Relaxed structures: P42/m La2Pd2O5(110) on Fd-3m ZnAl2O4(111)

1 cell of La2Pd2O5(110) on 2 of ZnAl2O4(111), with [001] along [1-10]; the film is strained by +4.5% and +1.6% in the plane and −2.6% along its normal. The learned potential PET-MAD placed the film on the substrate, for up to three pairs of terminations. DFT then relaxed up to 6 Å on each side of the interface, with the rest of the substrate held and the rest of the film rigid, and the same atoms of each slab alone.

The interface (32 Al, 20 La, 114 O, 20 Pd and 16 Zn atoms), relaxed in r2SCAN+rVV10:
202
Lattice="-2.85 4.9364 0 -8.5501 -4.9364 0 0 0 56" pbc="T T F"
Al -5.715 3.277 7.534
Zn -5.801 -3.349 8.118
Zn -2.774 1.69 8.186
O -2.883 -0.165 8.383
O -7 2.537 8.401
O -4.432 2.521 8.39
O -9.844 -2.392 8.605
O -7.229 -2.381 8.575
O -8.526 -0.133 8.578
O -5.674 0.014 8.677
O -0.029 -0.017 8.665
Al -8.518 -3.272 9.5
Al -9.942 -0.804 9.5
Al -7.149 -0.836 9.487
Al -4.36 -0.798 9.646
Al -5.722 1.559 9.647
Al -1.331 -0.769 9.662
O -2.847 -1.644 10.469
O -8.536 -1.638 10.567
O -7.304 -4.216 10.727
O -1.295 0.715 10.748
O -4.398 0.752 10.723
O -2.877 3.458 10.748
O -5.671 -1.467 10.751
O -6.956 0.76 10.753
Zn -5.745 -3.315 11.354
Zn -2.809 1.67 11.393
Al -8.531 -4.925 11.93
Al -5.725 -0.014 11.951
Zn -8.555 -1.647 12.468
Zn -2.846 -1.642 12.485
O -8.55 -3.478 13.18
O -10.137 -0.729 13.18
O -6.963 -0.729 13.18
O -4.437 -0.729 13.18
O -1.263 -0.729 13.18
O -5.7 1.459 13.18
O -5.7 -3.291 13.312
O -2.85 1.645 13.312
Al -7.125 -4.114 14.277
Al -5.7 -1.646 14.277
Al -7.125 0.823 14.277
Al -4.275 0.823 14.277
Al -1.425 0.823 14.277
Al -2.85 3.291 14.277
O -5.7 0 15.242
O 0 0 15.242
O -6.963 -2.562 15.375
O -4.437 -2.562 15.375
O -8.55 0.187 15.375
O -2.85 0.187 15.375
O -4.113 2.375 15.375
O -1.587 2.375 15.375
Zn -8.55 -1.645 16.023
Zn -2.85 -1.646 16.023
Al -5.7 -3.291 16.604
Al -2.85 1.645 16.604
Zn -5.7 0 17.186
Zn 0 0 17.186
O -6.963 -4.02 17.834
O -5.7 -1.833 17.834
O -7.287 0.916 17.834
O -4.113 0.916 17.834
O -1.587 0.916 17.834
O -2.85 3.104 17.834
O -8.55 -1.645 17.966
O -2.85 -1.646 17.966
Al -7.125 -2.468 18.931
Al -4.275 -2.468 18.931
Al -8.55 0 18.931
Al -2.85 0 18.931
Al -4.275 2.468 18.931
Al -1.425 2.468 18.931
O -5.7 -3.291 19.896
O -2.85 1.645 19.896
O -8.55 -3.104 20.029
O -9.813 -0.916 20.029
O -7.287 -0.916 20.029
O -4.113 -0.916 20.029
O -1.587 -0.916 20.029
O -5.7 1.833 20.029
Zn -5.702 -0.001 20.656
Zn 0 0 20.714
Al -8.564 -1.653 21.26
Al -2.825 -1.63 21.263
Zn -5.711 -3.297 21.819
Zn -2.835 1.655 21.804
O -9.822 -2.379 22.527
O -7.29 -2.378 22.461
O -4.114 -2.374 22.478
O -8.555 -0.187 22.46
O -2.833 -0.164 22.515
O -4.41 2.567 22.515
O -5.684 0.011 22.591
O -0.031 -0.017 22.672
Al -7.132 -0.825 23.513
Al -8.517 -3.316 23.643
Al -9.981 -0.781 23.642
Al -4.247 -0.846 23.565
Al -5.708 1.684 23.565
Al -1.397 -0.806 23.738
O -7.212 -4.164 24.609
O -8.523 -1.629 24.554
O -2.833 -1.634 24.593
O -5.728 -1.436 24.628
O -6.96 0.697 24.627
O -4.459 0.719 24.641
Zn -2.879 1.63 24.652
O -1.264 0.783 24.795
O -2.804 3.451 24.795
Zn -5.686 -3.28 25.06
Al -5.665 0.024 25.785
La -9.27 -2.054 26.726
O -4.593 -0.923 26.957
O -5.953 1.428 26.955
Pd -5.045 -2.906 27.401
La -1.954 -1.121 27.464
O -6.992 -2.372 27.683
O -8.409 0.079 27.681
O -1.055 1.024 28.222
O -2.497 3.52 28.222
Pd -4.751 0.557 28.289
Pd -7.17 -0.839 29.003
La -7.413 -4.274 29.173
O -3.431 -0.374 29.474
O -4.899 2.168 29.471
Pd -4.025 -2.312 29.878
La -2.366 1.93 30.079
O -5.984 -1.856 30.343
O -7.462 0.7 30.342
O -8.628 -3.363 31.213
O -10.084 -0.847 31.205
La -5.222 0.29 31.365
Pd -0.593 -0.338 31.738
O -2.564 0.197 32.121
O -3.962 2.61 32.114
La -6.011 -3.448 32.354
Pd -8.961 -1.871 32.615
O -5.163 -1.333 33.057
O -6.602 1.153 33.056
Pd -2.798 1.684 33.494
La -2.908 -1.674 33.759
O -7.802 -2.797 34
O -9.2 -0.384 33.989
Pd -8.322 -4.786 34.373
La -6.556 -0.485 34.791
O -1.712 0.611 34.875
O -3.176 3.172 34.871
O -4.307 -0.892 35.846
O -5.779 1.668 35.84
La -9.483 -2.166 35.924
Pd -4.868 -2.806 36.339
O -6.839 -2.271 36.722
O -8.237 0.141 36.715
La -1.736 -0.98 36.956
Pd -4.686 0.598 37.216
O -0.888 1.136 37.658
O -2.327 3.621 37.657
Pd -7.073 -0.784 38.096
La -7.183 -4.142 38.36
O -3.527 -0.329 38.601
O -4.925 2.084 38.59
Pd -4.047 -2.318 38.975
La -2.28 1.983 39.392
O -5.987 -1.857 39.476
O -7.451 0.703 39.472
O -8.582 -3.36 40.447
O -10.053 -0.8 40.441
La -5.208 0.302 40.526
Pd -0.593 -0.338 40.94
O -2.564 0.197 41.324
O -3.962 2.61 41.316
La -6.011 -3.448 41.557
Pd -8.961 -1.871 41.818
O -5.163 -1.333 42.259
O -6.602 1.153 42.259
Pd -2.798 1.684 42.697
La -2.908 -1.674 42.961
O -7.802 -2.797 43.202
O -9.2 -0.384 43.192
Pd -8.322 -4.786 43.576
La -6.538 -0.469 43.962
O -1.682 0.659 44.1
O -3.132 3.173 44.096
O -4.243 -0.838 45.002
O -5.715 1.697 44.999
La -9.443 -2.147 45.18
Pd -4.813 -2.762 45.431
O -6.789 -2.245 45.828
O -8.203 0.203 45.829
La -1.668 -0.944 46.102
Pd -4.616 0.642 46.371
O -0.905 1.169 47.079
O -2.303 3.596 47.084
Pd -6.985 -0.725 47.208
La -6.815 -3.919 47.563
O -3.428 -0.337 47.733
O -4.873 2.162 47.73
Pd -4.051 -2.32 48.1
La -2.682 1.761 48.367
O -5.975 -1.888 48.478
O -7.486 0.733 48.478

The strained slab of P42/m La2Pd2O5(110) alone (20 La, 50 O and 20 Pd atoms), relaxed in r2SCAN+rVV10:
90
Lattice="-2.85 4.9364 0 -8.5501 -4.9364 0 0 0 35.84" pbc="T T F"
O -4.247 -0.909 7.088
O -5.773 1.732 7.086
La -9.103 -1.954 7.214
Pd -4.87 -2.798 7.455
O -8.334 0.147 7.848
O -6.9 -2.335 7.851
La -2.091 -1.195 8.027
Pd -4.758 0.558 8.363
O -0.902 1.161 8.511
O -2.304 3.589 8.511
Pd -7.127 -0.809 9.194
La -7.225 -4.162 9.466
O -3.544 -0.366 9.755
O -4.954 2.072 9.753
Pd -4.094 -2.348 10.123
La -2.311 1.966 10.384
O -6.04 -1.88 10.577
O -7.513 0.67 10.576
O -8.603 -3.347 11.48
O -10.061 -0.829 11.472
La -5.228 0.291 11.592
Pd -0.57 -0.321 12.001
O -2.541 0.214 12.384
O -3.939 2.626 12.377
La -5.988 -3.431 12.618
Pd -8.938 -1.854 12.878
O -5.141 -1.316 13.32
O -6.579 1.169 13.319
Pd -2.775 1.701 13.758
La -2.885 -1.657 14.022
O -7.779 -2.78 14.263
O -9.177 -0.367 14.252
Pd -8.299 -4.769 14.637
La -6.533 -0.469 15.054
O -1.689 0.628 15.138
O -3.153 3.189 15.134
O -4.284 -0.875 16.109
O -5.756 1.685 16.103
La -9.46 -2.15 16.188
Pd -4.845 -2.789 16.602
O -6.816 -2.254 16.986
O -8.214 0.158 16.978
La -1.713 -0.963 17.219
Pd -4.663 0.614 17.48
O -0.866 1.153 17.922
O -2.304 3.638 17.921
Pd -7.05 -0.767 18.359
La -7.16 -4.125 18.623
O -3.504 -0.312 18.864
O -4.902 2.101 18.854
Pd -4.024 -2.301 19.238
O -5.964 -1.841 19.739
O -7.428 0.72 19.735
La -2.257 2 19.656
O -8.559 -3.343 20.71
O -10.031 -0.783 20.704
La -5.185 0.319 20.789
Pd -0.57 -0.321 21.203
O -2.541 0.214 21.587
O -3.939 2.626 21.58
La -5.988 -3.431 21.82
Pd -8.938 -1.854 22.081
O -5.141 -1.316 22.523
O -6.579 1.169 22.522
Pd -2.775 1.701 22.96
La -2.885 -1.657 23.225
O -7.779 -2.78 23.465
O -9.177 -0.367 23.455
Pd -8.299 -4.769 23.839
La -6.515 -0.452 24.225
O -1.659 0.676 24.363
O -3.109 3.19 24.359
O -4.22 -0.821 25.265
O -5.692 1.714 25.262
La -9.42 -2.13 25.443
Pd -4.79 -2.745 25.695
O -6.766 -2.228 26.092
O -8.18 0.22 26.092
La -1.645 -0.927 26.365
Pd -4.593 0.659 26.634
O -0.882 1.186 27.342
O -2.28 3.612 27.348
Pd -6.962 -0.708 27.471
La -6.792 -3.902 27.826
O -3.405 -0.32 27.997
O -4.85 2.179 27.993
Pd -4.028 -2.303 28.363
La -2.659 1.778 28.631
O -5.952 -1.871 28.741
O -7.463 0.75 28.741

The interface (32 Al, 20 La, 114 O, 20 Pd and 16 Zn atoms), relaxed in r2SCAN+rVV10:
202
Lattice="-2.85 4.9364 0 -8.5501 -4.9364 0 0 0 56" pbc="T T F"
Al -5.715 3.277 7.05
Zn -5.801 -3.349 7.634
Zn -2.774 1.69 7.703
O -2.883 -0.165 7.899
O -7 2.537 7.917
O -4.432 2.521 7.906
O -9.844 -2.392 8.122
O -7.229 -2.381 8.091
O -8.526 -0.133 8.094
O -5.674 0.014 8.193
O -0.029 -0.017 8.182
Al -8.518 -3.272 9.017
Al -9.942 -0.804 9.016
Al -7.149 -0.836 9.003
Al -4.36 -0.798 9.162
Al -1.331 -0.769 9.179
Al -5.722 1.559 9.164
O -2.847 -1.644 9.986
O -8.536 -1.638 10.084
O -7.304 -4.216 10.244
O -4.398 0.752 10.239
O -5.671 -1.467 10.267
O -1.295 0.715 10.264
O -6.956 0.76 10.27
O -2.877 3.458 10.265
Zn -5.745 -3.315 10.87
Zn -2.809 1.67 10.91
Al -8.531 -4.925 11.447
Al -5.725 -0.014 11.468
Zn -8.555 -1.647 11.984
Zn -2.846 -1.642 12.002
O -8.55 -3.478 12.696
O -10.137 -0.729 12.696
O -6.963 -0.729 12.696
O -4.437 -0.729 12.696
O -1.263 -0.729 12.696
O -5.7 1.459 12.696
O -5.7 -3.291 12.829
O -2.85 1.645 12.829
Al -7.125 -4.114 13.794
Al -5.7 -1.646 13.794
Al -7.125 0.823 13.794
Al -4.275 0.823 13.794
Al -1.425 0.823 13.794
Al -2.85 3.291 13.794
O -5.7 0 14.759
O 0 0 14.759
O -6.963 -2.562 14.891
O -4.437 -2.562 14.891
O -8.55 0.187 14.891
O -2.85 0.187 14.891
O -4.113 2.375 14.891
O -1.587 2.375 14.891
Zn -8.55 -1.645 15.539
Zn -2.85 -1.646 15.539
Al -5.7 -3.291 16.121
Al -2.85 1.645 16.121
Zn -5.7 0 16.703
Zn 0 0 16.703
O -6.963 -4.02 17.35
O -5.7 -1.833 17.35
O -7.287 0.916 17.35
O -4.113 0.916 17.35
O -1.587 0.916 17.35
O -2.85 3.104 17.35
O -8.55 -1.645 17.483
O -2.85 -1.646 17.483
Al -7.125 -2.468 18.448
Al -4.275 -2.468 18.448
Al -8.55 0 18.448
Al -2.85 0 18.448
Al -4.275 2.468 18.448
Al -1.425 2.468 18.448
O -5.7 -3.291 19.413
O -2.85 1.645 19.413
O -8.55 -3.104 19.545
O -9.813 -0.916 19.545
O -7.287 -0.916 19.545
O -4.113 -0.916 19.545
O -1.587 -0.916 19.545
O -5.7 1.833 19.545
Zn -5.705 0 20.179
Zn -8.544 -4.931 20.258
Al -8.572 -1.676 20.782
Al -2.832 -1.625 20.758
Zn -5.735 -3.292 21.34
Zn -2.826 1.678 21.317
O -4.13 -2.358 21.942
O -9.822 -2.38 22.048
O -7.302 -2.389 22.015
O -8.561 -0.186 21.963
O -2.846 -0.146 22.015
O -4.42 2.576 22.013
O -5.7 0.031 22.133
O -8.537 -4.917 22.221
Al -4.26 -0.853 23.043
Al -7.198 -0.845 23.034
Al -5.739 1.722 23.044
Al -9.944 -0.789 23.133
Al -1.419 -0.808 23.221
Al -8.499 -3.299 23.3
O -8.563 -1.612 24.122
O -2.887 -1.633 24.053
O -5.736 -1.462 24.115
O -7.034 0.768 24.116
O -4.467 0.737 24.226
Zn -2.816 1.588 24.175
O -2.833 3.416 24.213
O -9.994 0.738 24.275
O -1.247 0.702 24.302
Zn -5.645 -3.212 24.975
Al -5.814 0.004 25.091
La -10.45 -0.846 26.297
O -4.535 -2.406 26.576
O -5.713 0.027 26.776
Pd -6.399 -1.878 27.124
O -6.901 -3.796 27.396
O -8.338 -1.297 27.428
La -3.187 -0.099 27.407
O -0.894 -0.364 27.945
Pd -6.154 1.634 27.895
O -2.352 2.076 27.901
Pd -8.507 0.239 28.728
La -8.731 -3.191 28.883
O -3.428 -1.735 29.154
O -4.828 0.756 29.173
Pd -5.396 -1.221 29.583
La -3.636 2.992 29.773
O -5.956 -3.147 30.055
O -7.337 -0.768 30.068
O -8.559 -4.713 30.914
O -9.951 -2.291 30.916
La -6.545 1.375 31.069
Pd -1.917 0.734 31.442
O -2.436 -1.255 31.819
O -3.888 1.269 31.826
La -7.335 -2.376 32.059
Pd -10.285 -0.799 32.32
O -5.076 -2.712 32.761
O -6.487 -0.261 32.762
Pd -4.122 2.756 33.199
La -4.232 -0.602 33.464
O -7.674 -4.249 33.694
O -9.126 -1.725 33.704
Pd -1.096 1.223 34.078
La -7.879 0.587 34.496
O -1.65 -0.693 34.576
O -3.036 1.683 34.58
O -4.252 -2.196 35.545
O -5.63 0.18 35.551
La -2.257 3.842 35.629
Pd -6.192 -1.734 36.044
O -6.711 -3.723 36.42
O -8.163 -1.199 36.427
La -3.06 0.093 36.661
Pd -6.01 1.67 36.921
O -0.801 -0.244 37.362
O -2.212 2.208 37.363
Pd -8.397 0.288 37.801
La -8.507 -3.07 38.065
O -3.398 -1.78 38.295
O -4.851 0.743 38.306
Pd -5.371 -1.245 38.679
La -3.604 3.055 39.097
O -5.925 -3.161 39.177
O -7.311 -0.785 39.181
O -8.527 -4.664 40.146
O -9.905 -2.288 40.152
La -6.532 1.374 40.23
Pd -1.917 0.734 40.645
O -2.436 -1.255 41.021
O -3.888 1.269 41.029
La -7.335 -2.376 41.262
Pd -10.285 -0.799 41.523
O -5.076 -2.712 41.964
O -6.487 -0.261 41.964
Pd -4.122 2.756 42.402
La -4.232 -0.602 42.666
O -7.674 -4.249 42.897
O -9.126 -1.725 42.907
Pd -1.096 1.223 43.281
La -7.898 0.582 43.658
O -1.651 -0.687 43.777
O -3.024 1.691 43.784
O -4.205 -2.185 44.699
O -5.588 0.231 44.703
La -2.279 3.831 44.91
Pd -6.119 -1.678 45.191
O -6.643 -3.65 45.558
O -8.088 -1.144 45.561
La -2.848 0.216 45.96
Pd -5.975 1.697 46.044
O -0.654 -0.069 46.546
O -1.997 2.257 46.552
Pd -8.375 0.313 46.929
La -8.395 -2.993 47.164
O -3.48 -1.808 47.486
O -4.912 0.678 47.49
Pd -5.42 -1.269 47.882
O -5.886 -3.202 48.368
O -7.329 -0.713 48.368
La -6.538 1.373 48.964

The strained slab of P42/m La2Pd2O5(110) alone (20 La, 50 O and 20 Pd atoms), relaxed in r2SCAN+rVV10:
90
Lattice="-2.85 4.9364 0 -8.5501 -4.9364 0 0 0 38.4" pbc="T T F"
La -7.917 0.566 7.596
O -4.264 -2.278 8.19
O -5.703 0.217 8.191
Pd -6.154 -1.706 8.717
O -6.663 -3.655 9.085
O -8.095 -1.172 9.087
La -3.194 0.002 9.394
Pd -6.045 1.649 9.623
O -1.034 -0.304 9.988
O -2.375 2.023 9.989
Pd -8.428 0.274 10.522
La -8.734 -3.201 10.607
O -3.468 -1.826 10.99
O -4.914 0.684 10.991
Pd -5.44 -1.291 11.357
La -3.588 3.062 11.665
O -5.962 -3.192 11.864
O -7.346 -0.789 11.865
O -8.535 -4.666 12.757
O -9.903 -2.291 12.764
La -6.518 1.38 12.912
Pd -1.916 0.737 13.276
O -2.435 -1.252 13.653
O -3.887 1.272 13.66
La -7.334 -2.373 13.893
Pd -10.284 -0.796 14.154
O -5.075 -2.709 14.595
O -6.487 -0.258 14.596
Pd -4.121 2.759 15.033
La -4.231 -0.599 15.298
O -7.673 -4.246 15.528
O -9.125 -1.722 15.538
Pd -1.095 1.225 15.912
La -7.878 0.589 16.33
O -1.649 -0.69 16.41
O -3.035 1.685 16.414
O -4.251 -2.194 17.378
O -5.63 0.183 17.384
La -2.256 3.844 17.463
Pd -6.191 -1.732 17.878
O -6.71 -3.721 18.254
O -8.162 -1.196 18.261
La -3.059 0.095 18.494
Pd -6.009 1.672 18.755
O -0.8 -0.241 19.196
O -2.211 2.21 19.197
Pd -8.396 0.29 19.634
La -8.506 -3.068 19.899
O -3.397 -1.778 20.129
O -4.85 0.746 20.14
Pd -5.37 -1.243 20.513
La -3.603 3.057 20.931
O -5.924 -3.159 21.011
O -7.31 -0.783 21.015
O -8.526 -4.662 21.98
O -9.905 -2.285 21.986
La -6.531 1.376 22.064
Pd -1.916 0.737 22.479
O -2.435 -1.252 22.855
O -3.887 1.272 22.862
La -7.334 -2.373 23.096
Pd -10.284 -0.796 23.357
O -5.075 -2.709 23.797
O -6.487 -0.258 23.798
Pd -4.121 2.759 24.236
La -4.231 -0.599 24.5
O -7.673 -4.246 24.73
O -9.125 -1.722 24.741
Pd -1.095 1.225 25.115
La -7.897 0.585 25.491
O -1.65 -0.684 25.611
O -3.023 1.693 25.618
O -4.204 -2.182 26.533
O -5.587 0.234 26.536
La -2.278 3.833 26.744
Pd -6.118 -1.676 27.025
O -6.642 -3.648 27.392
O -8.087 -1.142 27.395
La -2.847 0.218 27.794
Pd -5.974 1.699 27.878
O -0.654 -0.067 28.38
O -1.996 2.259 28.386
Pd -8.374 0.315 28.763
La -8.394 -2.99 28.998
O -3.479 -1.806 29.32
O -4.911 0.68 29.323
Pd -5.42 -1.267 29.716
O -5.886 -3.2 30.202
O -7.328 -0.71 30.202
La -6.537 1.375 30.798
